Relaxed structures: monolayer MoSSe (S side down) on Pd(111)

The learned potential PET-MAD placed the sheet on the contact. DFT then relaxed the sheet and the contact's outer planes.

The sheet on a slab of the contact (Mo3Pd16S3Se3), relaxed in r2SCAN+rVV10:
25
Lattice="0 5.6061 0 -4.855 -2.803 0 0 0 26.122" pbc="T T F"
Pd -2.427 -1.401 7.005
Pd 0 0 7.005
Pd -2.427 1.402 7.005
Pd 0 2.803 7.005
Pd -3.237 0 9.225
Pd -0.809 1.401 9.225
Pd -3.237 2.803 9.225
Pd -0.809 4.205 9.225
Pd -4.046 -1.401 11.42
Pd -1.618 0 11.42
Pd -4.046 1.401 11.42
Pd -1.618 2.803 11.42
Pd -4.854 2.803 13.61
Pd -2.387 -1.375 13.673
Pd -4.854 -0.048 13.673
Pd -2.47 1.424 13.673
S -1.661 -0.95 15.9
S -3.211 1.853 15.898
S -0.008 1.911 15.899
Mo -0.008 0.004 17.429
Mo -1.627 2.807 17.45
Mo -3.245 0.004 17.452
Se -1.618 -0.926 19.135
Se -3.253 1.878 19.136
Se -0.009 1.863 19.136

The sheet on a slab of the contact (Mo3Pd20S3Se3), relaxed in r2SCAN+rVV10:
29
Lattice="0 5.6061 0 -4.855 -2.803 0 0 0 28.3395" pbc="T T F"
Pd -4.046 -1.401 7.026
Pd -1.618 0 7.026
Pd -4.046 1.401 7.026
Pd -1.618 2.803 7.026
Pd -2.427 -1.401 9.241
Pd 0 0 9.241
Pd -2.427 1.402 9.241
Pd 0 2.803 9.241
Pd -3.237 0 11.435
Pd -0.809 1.401 11.435
Pd -3.237 2.803 11.435
Pd -0.809 4.205 11.435
Pd -4.046 -1.401 13.635
Pd -1.618 0 13.635
Pd -4.046 1.401 13.635
Pd -1.618 2.803 13.635
Pd -2.389 -1.378 15.88
Pd -2.468 1.423 15.88
Pd -4.854 2.802 15.856
Pd 0 2.757 15.88
S -1.664 -0.952 18.099
S -3.211 1.85 18.097
S -0.009 1.912 18.099
Mo -0.009 0.003 19.625
Mo -1.628 2.805 19.65
Mo -3.247 0.003 19.653
Se -1.619 -0.927 21.333
Se -3.255 1.877 21.334
Se -0.01 1.861 21.334
